Relaxed structures from a DFT study of HfCp(NMe2)3 adsorbed on bare amorphous InGaZnO4

They can include metastable forms and reference structures, such as a clean host or a free molecule. Learned potentials proposed many of the starting structures, and made any amorphous part.

A slab (C11Ga12H29HfIn12N3O51Zn12), relaxed in r2SCAN+rVV10 with the first 49 atoms held:
131
Lattice="10.829 0 0 0.3179 10.7511 0 0 0 35" pbc="T T F"
H 6.159 1.301 5.038
H 9.985 6.903 5
O 6.706 1.677 5.732
H 1.831 8.44 5.737
O 10.09 6.826 5.95
O 8.868 9.608 6.05
H 6.772 5.285 6.134
O 2.513 8.651 6.381
H 3.297 10.146 6.561
Zn 3.717 7.121 6.902
Zn 6.086 3.032 7.03
O 6.423 4.947 6.963
O 2.601 5.678 7.016
In 7.698 0.346 7.124
Zn 0.766 6.134 7.088
Ga 9.493 8.29 7.071
O 3.888 10.652 7.162
O 5.386 7.717 7.442
O 4.489 2.702 8.114
O 0.259 7.92 8.051
O 1.716 3.176 8.243
Zn 1.709 9.127 8.236
Ga 4.83 9.322 8.173
O 7.258 2.042 8.269
In 2.622 1.39 8.402
H 9.552 5.044 8.396
O 10.501 5.272 8.447
O 6.345 10.305 8.376
O 8.415 7.617 8.45
In 3.377 4.463 8.578
In 6.727 6.307 8.645
O 9.246 10.389 8.787
O 0.994 0.127 8.881
O 3.435 8.629 9.243
In 5.629 1.426 9.6
O 8.09 4.944 9.619
O 4.987 5.459 9.582
Ga 10.218 0.599 9.681
O 9.913 2.411 9.734
Zn 8.079 2.971 9.749
In 10.23 7.105 9.838
In 7.68 9.351 9.783
In 0.573 3.853 9.89
O 3.678 0.929 10.12
O 2.184 5.177 10.183
Zn 4.381 7.154 10.381
O 6.287 7.765 10.385
O 6.467 2.804 10.964
Zn 2.419 8.977 10.968
O 6.57 0.078 10.979
O 0.587 8.46 10.961
O 10.429 5.54 11.197
Zn 5.706 4.56 11.28
O 8.802 8.305 11.259
O 1.522 2.467 11.437
Ga 8.691 5.008 11.422
O 9.997 0.323 11.527
Ga 2.956 1.274 11.803
O 3.216 7.298 11.906
O 7.143 5.67 12.149
Ga 7.087 7.529 12.142
Ga 10.198 9.303 12.081
In 2.383 5.359 12.222
O 9.045 3.444 12.325
O 2.895 10.26 12.276
O 4.278 4.566 12.608
In 6.5 1.178 12.661
In 10.673 2.034 12.661
O 4.41 1.668 12.889
O 5.798 8.46 13.207
Zn 3.932 8.536 13.267
O 8.168 7.757 13.684
Ga 4.748 3.273 13.826
O 1.238 4.585 13.782
O 6.584 2.912 13.929
O 10.707 9.553 13.852
O 1.405 1.464 14.036
Zn 1.861 10.374 13.959
Ga 8.324 3.398 14.058
O 7.673 10.631 14.097
O 9.437 1.967 14.406
O 2.583 8.717 14.614
Ga 6.962 9 14.603
Zn 0.904 8.011 14.67
Zn 9.13 0.109 14.899
O 8.895 4.95 14.932
Ga 8.808 6.858 15.1
In 2.036 3.021 15.215
Ga 10.81 4.923 15.154
O 3.986 3.298 15.442
O 10.64 6.747 15.393
H 4.037 10.139 15.499
H 5.044 0.565 15.559
H 4.308 7.946 15.924
H 7.189 1.384 15.953
C 4.909 10.472 16.072
O 8.134 8.187 16.171
N 5.872 9.37 16.223
O 0.608 3.813 16.397
H 0.88 9.896 16.436
H 5.771 2.199 16.605
C 5.127 8.153 16.62
H 5.794 7.293 16.654
H 10.552 8.56 16.755
C 6.762 1.808 16.865
N 9.716 10.502 16.908
H 4.237 0.07 17.049
H 10.783 1.367 17.036
C 10.845 9.569 17.038
H 7.372 2.681 17.151
H 9.127 1.813 17.375
C 9.855 1.024 17.508
H 4.675 8.285 17.611
Hf 7.748 9.666 17.599
N 6.703 0.829 17.94
H 0.38 9.533 18.071
H 10.045 0.894 18.581
H 9.287 7.105 18.644
H 5.051 1.894 18.696
H 6.618 6.98 18.759
C 5.999 1.456 19.044
C 7.228 7.78 19.144
C 8.637 7.839 19.098
H 6.584 2.283 19.476
C 9.042 9.051 19.699
H 5.762 0.756 19.841
C 6.759 8.963 19.769
H 10.056 9.397 19.822
H 5.724 9.216 19.95
C 7.887 9.743 20.118
H 7.881 10.706 20.6

A slab (C11Ga12H29HfIn12N3O51Zn12), relaxed in r2SCAN+rVV10 with the first 49 atoms held:
131
Lattice="10.829 0 0 0.3179 10.7511 0 0 0 35" pbc="T T F"
H 6.159 1.301 5.038
H 9.985 6.903 5
O 6.706 1.677 5.732
H 1.831 8.44 5.737
O 10.09 6.826 5.95
O 8.868 9.608 6.05
H 6.772 5.285 6.134
O 2.513 8.651 6.381
H 3.297 10.146 6.561
Zn 3.717 7.121 6.902
Zn 6.086 3.032 7.03
O 6.423 4.947 6.963
O 2.601 5.678 7.016
In 7.698 0.346 7.124
Zn 0.766 6.134 7.088
Ga 9.493 8.29 7.071
O 3.888 10.652 7.162
O 5.386 7.717 7.442
O 4.489 2.702 8.114
O 0.259 7.92 8.051
O 1.716 3.176 8.243
Zn 1.709 9.127 8.236
Ga 4.83 9.322 8.173
O 7.258 2.042 8.269
In 2.622 1.39 8.402
H 9.552 5.044 8.396
O 10.501 5.272 8.447
O 6.345 10.305 8.376
O 8.415 7.617 8.45
In 3.377 4.463 8.578
In 6.727 6.307 8.645
O 9.246 10.389 8.787
O 0.994 0.127 8.881
O 3.435 8.629 9.243
In 5.629 1.426 9.6
O 8.09 4.944 9.619
O 4.987 5.459 9.582
Ga 10.218 0.599 9.681
O 9.913 2.411 9.734
Zn 8.079 2.971 9.749
In 10.23 7.105 9.838
In 7.68 9.351 9.783
In 0.573 3.853 9.89
O 3.678 0.929 10.12
O 2.184 5.177 10.183
Zn 4.381 7.154 10.381
O 6.287 7.765 10.385
O 6.467 2.804 10.964
Zn 2.419 8.977 10.968
O 0.59 8.453 10.947
O 6.549 0.077 10.95
O 10.424 5.53 11.197
Zn 5.705 4.572 11.272
O 8.787 8.304 11.297
O 1.549 2.492 11.416
Ga 8.686 5.012 11.435
O 10.029 0.32 11.543
Ga 2.952 1.268 11.804
O 3.222 7.314 11.906
O 7.13 5.671 12.141
Ga 10.205 9.284 12.056
O 8.994 3.359 12.224
In 2.395 5.382 12.218
Ga 7.075 7.535 12.222
O 2.886 10.258 12.287
In 6.459 1.25 12.582
In 10.711 2.094 12.617
O 4.292 4.591 12.611
O 4.389 1.702 12.888
Zn 3.893 8.507 13.318
O 5.765 8.493 13.293
Ga 4.737 3.299 13.84
O 1.25 4.667 13.784
O 8.105 7.705 13.798
O 10.708 9.548 13.846
O 7.732 10.646 13.835
O 1.427 1.477 14.006
O 6.577 2.9 13.953
Ga 8.323 3.398 13.989
Zn 1.86 10.371 13.971
Zn 9.166 0.185 14.408
O 9.5 2.02 14.416
O 8.983 4.965 14.626
O 2.465 8.665 14.617
Ga 6.998 9.144 14.608
Zn 0.771 7.998 14.814
Ga 10.779 5.029 15.122
H 4.39 0.584 15.206
In 1.987 3.071 15.21
Ga 8.569 6.797 15.341
O 3.944 3.37 15.437
H 3.974 9.751 15.538
O 10.471 6.809 15.584
H 6.18 4.951 15.79
C 4.648 10.508 15.926
H 6.431 1.177 15.964
O 8.021 8.487 16.154
N 5.975 9.949 16.186
O 0.558 3.885 16.36
H 7.533 4.019 16.462
C 6.472 0.344 16.674
C 6.832 4.838 16.657
H 3.468 8.338 16.705
H 7.51 0.05 16.826
H 3.884 0.166 16.844
H 4.385 5.853 16.855
N 7.564 6.08 16.929
H 6.211 4.527 17.5
C 4.036 7.939 17.53
Hf 6.568 8.141 17.523
H 6.075 0.698 17.633
C 4.516 6.62 17.607
H 9.218 4.962 17.698
H 9.45 8.79 17.917
C 8.557 5.789 17.988
H 9.183 6.66 18.187
C 4.389 8.611 18.731
C 9.082 9.272 18.82
H 9.338 10.341 18.76
H 8.055 5.504 18.92
C 5.165 6.467 18.858
N 7.641 9.096 18.977
H 4.155 9.637 18.975
H 5.633 5.57 19.232
C 5.057 7.682 19.559
H 9.623 8.861 19.684
H 7.308 0.086 20.149
C 7.239 9.809 20.175
H 6.158 9.872 20.272
H 5.455 7.866 20.543
H 7.643 9.341 21.086

A slab (C11Ga12H29HfIn12N3O51Zn12), relaxed in r2SCAN+rVV10 with the first 49 atoms held:
131
Lattice="10.829 0 0 0.3179 10.7511 0 0 0 35" pbc="T T F"
H 6.159 1.301 5.038
H 9.985 6.903 5
O 6.706 1.677 5.732
H 1.831 8.44 5.737
O 10.09 6.826 5.95
O 8.868 9.608 6.05
H 6.772 5.285 6.134
O 2.513 8.651 6.381
H 3.297 10.146 6.561
Zn 3.717 7.121 6.902
Zn 6.086 3.032 7.03
O 6.423 4.947 6.963
O 2.601 5.678 7.016
In 7.698 0.346 7.124
Zn 0.766 6.134 7.088
Ga 9.493 8.29 7.071
O 3.888 10.652 7.162
O 5.386 7.717 7.442
O 4.489 2.702 8.114
O 0.259 7.92 8.051
O 1.716 3.176 8.243
Zn 1.709 9.127 8.236
Ga 4.83 9.322 8.173
O 7.258 2.042 8.269
In 2.622 1.39 8.402
H 9.552 5.044 8.396
O 10.501 5.272 8.447
O 6.345 10.305 8.376
O 8.415 7.617 8.45
In 3.377 4.463 8.578
In 6.727 6.307 8.645
O 9.246 10.389 8.787
O 0.994 0.127 8.881
O 3.435 8.629 9.243
In 5.629 1.426 9.6
O 8.09 4.944 9.619
O 4.987 5.459 9.582
Ga 10.218 0.599 9.681
O 9.913 2.411 9.734
Zn 8.079 2.971 9.749
In 10.23 7.105 9.838
In 7.68 9.351 9.783
In 0.573 3.853 9.89
O 3.678 0.929 10.12
O 2.184 5.177 10.183
Zn 4.381 7.154 10.381
O 6.287 7.765 10.385
O 6.467 2.804 10.964
Zn 2.419 8.977 10.968
O 0.571 8.473 10.926
O 6.591 0.095 10.963
O 10.426 5.546 11.204
Zn 5.71 4.575 11.292
O 1.531 2.504 11.436
Ga 8.692 5.01 11.426
O 8.76 8.313 11.367
O 10.002 0.33 11.536
Ga 2.929 1.269 11.796
O 3.187 7.302 11.897
Ga 10.222 9.306 12.063
O 9.005 3.382 12.243
In 2.38 5.362 12.222
O 7.167 5.699 12.182
Ga 7.08 7.553 12.172
O 2.804 10.283 12.29
In 6.409 1.249 12.603
In 10.694 2.067 12.639
O 4.288 4.595 12.62
O 4.352 1.702 12.898
O 5.677 8.548 13.012
Zn 3.821 8.468 13.346
O 1.234 4.683 13.808
O 6.54 2.921 13.947
Ga 4.699 3.3 13.864
O 10.654 9.563 13.856
Ga 8.291 3.356 13.984
O 7.977 7.815 13.956
Zn 1.887 10.416 14.045
O 7.521 10.696 14.043
O 1.384 1.504 14.059
O 9.432 1.962 14.382
Ga 6.689 9.12 14.449
Zn 9.045 0.136 14.488
O 8.936 4.902 14.706
O 2.468 8.714 14.668
Zn 0.77 8.042 14.822
Ga 10.779 5.044 15.14
Ga 8.508 6.659 15.239
In 1.968 3.075 15.274
O 3.923 3.356 15.462
O 10.395 6.843 15.497
H 5.67 6.449 15.731
H 9.155 9.169 15.873
O 5.932 8.847 16.022
H 6.395 4.866 16.141
H 7.35 0.671 16.401
O 0.537 3.924 16.397
H 4.325 10.414 16.43
C 6.216 5.892 16.493
N 7.481 6.588 16.843
C 8.956 9.629 16.837
C 7.861 0.039 17.115
C 3.951 0.079 17.435
H 4.215 1.152 17.387
H 8.422 4.735 17.381
H 5.579 5.817 17.38
H 2.905 0.025 17.776
C 8.196 5.723 17.805
Hf 6.74 8.858 17.809
H 9.137 6.178 18.113
C 9.343 9.048 18.071
H 9.945 8.16 18.184
N 5.137 10.096 18.331
C 7.776 0.161 18.517
H 7.572 5.581 18.689
H 4.296 7.522 18.809
H 7.236 0.932 19.043
C 8.801 9.84 19.103
N 6.293 7.672 19.462
C 4.928 7.218 19.646
H 4.872 6.122 19.741
C 4.953 10.557 19.687
H 4.845 0.886 19.786
H 3.915 10.413 20.024
H 8.903 9.66 20.162
H 8.156 7.487 20.426
H 5.607 10.019 20.376
C 7.1 7.273 20.592
H 4.484 7.642 20.562
H 7.013 6.194 20.797
H 6.788 7.788 21.516
